CoNi4Ag3 (Cmmm)

CoNi4Ag3 was built from Ni5Ag3 (Cmmm; itself a constructed crystal) by replacing 20% of the Ni by Co in an ordered pattern.

Structure relaxed by PBEsol in the program VASP. Also run on that structure: the hybrid HSE06 (our DFT code).

Computing times, on virtual CPUs of a shared AMD EPYC server
Method | k-points | One run
PBEsol (VASP) | 7×7×10 | not given
r2SCAN (our DFT code) | 7×7×10 | 2.1 min on 1 CPU
HSE06 (our DFT code) | 6×6×8 | 1.8 min on 12 CPUs
PBEsol+DMFT (w2dynamics) | 10×6×6 | not given
One run is the wall time to compute the 8-atom cell from scratch, at fixed geometry with those k-points, plus any analysis of its bands, orbitals and charges, which differs between methods. DMFT's k-points and times are for primitive cells, which can have fewer atoms, and one run covers its bands and all the iterations of its loop.

The anisotropy is the energy with the spins across an axis, as a mean over such directions, less that with them along it. Here that axis is the orthorhombic axis of 7.60 Å. It is the spin-orbit part alone, with no dipolar or shape energy, for a perfectly ordered crystal at 0 K, from the magnetic force theorem on a finer k-mesh than the one listed (in the first method, 12×12×18). In tests on 17 metals, PBEsol gave the measured sign for 16, but came within a factor of two for only 10. HSE06 tends to make a metal's bands too wide and its moments too large, so a GGA is often nearer to measurement. Bulk CoNi4Ag3 was computed with parallel spins. At its relaxed geometry under PBEsol, one antiparallel start ends within 15 meV per magnetic atom, so the true order is left open.

data_CoNi4Ag3
_symmetry_space_group_name_H-M 'Cmmm'
_symmetry_Int_Tables_number 65
_cell_length_a 7.274
_cell_length_b 7.6
_cell_length_c 3.688
_cell_angle_alpha 90
_cell_angle_beta 90
_cell_angle_gamma 90
loop_
_atom_site_label
_atom_site_fract_x
_atom_site_fract_y
_atom_site_fract_z
Co1 0 0 0
Ni1 0.25 0.25 0
Ni2 0.2359 0 0.5
Ag1 0 0.5 0
Ag2 0 0.2463 0.5

Method | Formation energy (eV/atom) | Spin moment per atom (μB) | Volume per atom (Å³) | Magnetocrystalline anisotropy (positive for an easy axis), in meV/atom
PBEsol | 0.283 | 0.47 | 12.74 | 0.015
HSE06 | n/a | 0.72 | n/a | n/a

It has no band gap in PBEsol, and the states at the Fermi level are mainly Ni d and Co d. It has none in HSE06 either. The force field EAM disagrees on the volume per atom, giving 13.73 Å³. Dynamical mean-field theory (PBEsol+DMFT in w2dynamics; U = 7.3 eV and J = 0.88 eV on Co d; U = 8.5 eV and J = 0.93 eV on Ni d) describes the paramagnet at 600 K. Such results depend on U and J. The paramagnet is a metal whose carriers scatter off the localised d electrons of Co, so no mass enhancement is given. It has unscreened d moments of up to 1.6 μB.

At 0 K, PBEsol in our DFT code finds no imaginary vibration at the zone centre. In PBEsol it is unstable against its elements.